Relaxed surfaces of Y2C3O9 (Amm2)

Miller indices refer to the conventional cell with roughly a = 4.8 Å, b = 10.8 Å, c = 6.9 Å. A slab's termination, or an adsorbate's site, needn't be the most stable one. Unless it was free, the lattice is the bulk crystal's, which may come from another functional.

A (011) slab (12 C, 36 O and 8 Y atoms), relaxed in r2SCAN with the first 20 atoms held:
56
Lattice="8.014 0 0 2.354 7.6605 0 0 0 26.3004" pbc="T T F"
Y 6.997 2.209 12.014
Y 4.167 6.039 12.014
O 0.276 0.204 12.437
O 5.46 4.034 12.437
C 4.425 3.27 12.605
C 9.609 7.1 12.605
O 6.117 0.008 12.653
O 4.635 2.015 12.653
O 3.287 3.838 12.653
O 1.805 5.845 12.653
O 8.312 3.181 13.648
O 5.482 7.011 13.648
Y 4.832 0.609 14.571
O 6.707 1.995 14.567
Y 2.002 4.44 14.571
O 3.877 5.825 14.567
C 7.722 2.745 14.725
C 4.892 6.575 14.725
O 3.145 2.324 14.867
O 8.329 6.154 14.867
O 5.607 1.182 7.933
O 2.776 5.012 7.933
O 7.376 2.489 8.477
O 4.546 6.32 8.477
C 6.376 1.75 8.785
C 3.545 5.581 8.785
Y 9.185 3.826 9.102
Y 6.355 7.656 9.102
O 2.62 1.936 9.204
O 7.803 5.766 9.203
O 6.066 1.52 10.045
O 3.235 5.352 10.045
C 2.053 1.517 10.316
C 7.237 5.347 10.316
O 2.48 0.427 10.801
O 1.136 2.245 10.801
O 7.664 4.257 10.801
O 6.321 6.076 10.801
O 8.214 3.113 15.829
O 5.389 6.937 15.829
C 3.378 2.495 16.138
C 8.599 6.353 16.124
O 4.177 1.678 16.689
O 2.831 3.499 16.69
O 9.413 5.544 16.674
O 8.066 7.369 16.674
Y 8.85 3.641 18.012
Y 6.083 7.389 18.013
O 1.767 1.305 18.155
O 6.617 3.473 18.433
O 5.265 5.304 18.433
C 6.391 4.72 18.514
O 7.46 5.51 18.606
C 2.35 1.735 19.25
O 3.305 1.036 19.733
O 1.964 2.854 19.733

A (122) slab (15 C, 45 O and 10 Y atoms), relaxed in r2SCAN with the first 22 atoms held:
70
Lattice="6.4455 0 0 2.3607 11.2557 0 0 0 27.5893" pbc="T T F"
Y 8.311 10.764 11.58
O 4.414 3.193 12.326
O 6.801 4.695 12.282
O 4.896 7.23 12.725
O 1.521 0.224 12.785
O 6.676 9.894 12.963
O 6.102 1.298 13.207
C 0.944 1.209 13.349
O 4.414 5.304 13.656
O 2.227 9.404 13.741
Y 4.558 9.402 13.744
C 4.58 6.559 13.79
C 7.41 9.32 13.875
O 1.521 2.143 13.994
Y 5.951 3.539 14.118
O 6.801 8.725 14.819
O 4.414 7.223 14.864
O 2.535 0.004 15.263
O 1.521 4.254 15.323
O 4.316 2.668 15.5
O 6.102 5.328 15.745
C 7.389 5.239 15.886
O 6.839 10.56 7.436
O 3.625 3.424 7.678
O 2.007 4.993 7.728
C 3.152 4.512 8.059
O 6.466 1.505 8.31
O 7.719 8.66 8.252
C 7.308 9.877 8.383
Y 4.254 1.362 8.538
O 2.141 1.128 8.849
O 3.826 5.328 8.891
Y 1.976 6.785 9.083
C 0.909 1.214 9.17
O 7.369 10.466 9.556
O 4.606 3.088 10.169
O 3.875 7.479 10.257
O 0.575 0.999 10.404
O 6.725 5.799 10.376
Y 4.546 5.24 11.023
O 1.999 8.342 11.037
C 3.277 8.371 10.964
O 4.269 1.192 11.253
C 4.438 2.434 11.273
C 7.437 5.27 11.331
O 2.251 5.365 11.265
O 3.897 9.338 11.541
Y 2.192 2.197 16.072
O 6.326 2.184 16.268
O 4.407 9.379 16.318
C 4.57 10.624 16.334
C 5.076 2.066 16.362
O 1.536 6.15 16.574
Y 5.847 7.514 16.552
O 4.509 1.371 17.281
O 2.028 0.088 17.416
O 4.156 6.712 17.892
O 2.312 3.521 18.002
O 6.542 9.205 18.132
O 6.165 6.15 18.634
Y 2.124 5.872 18.763
C 4.889 6.077 18.791
Y 3.692 0.187 18.875
C 7.448 9.088 19.089
O 1.71 8.059 19.213
C 2.283 3.152 19.272
O 2.676 1.968 19.594
O 4.27 5.461 19.694
O 7.539 10.116 19.867
O 1.881 4.006 20.101
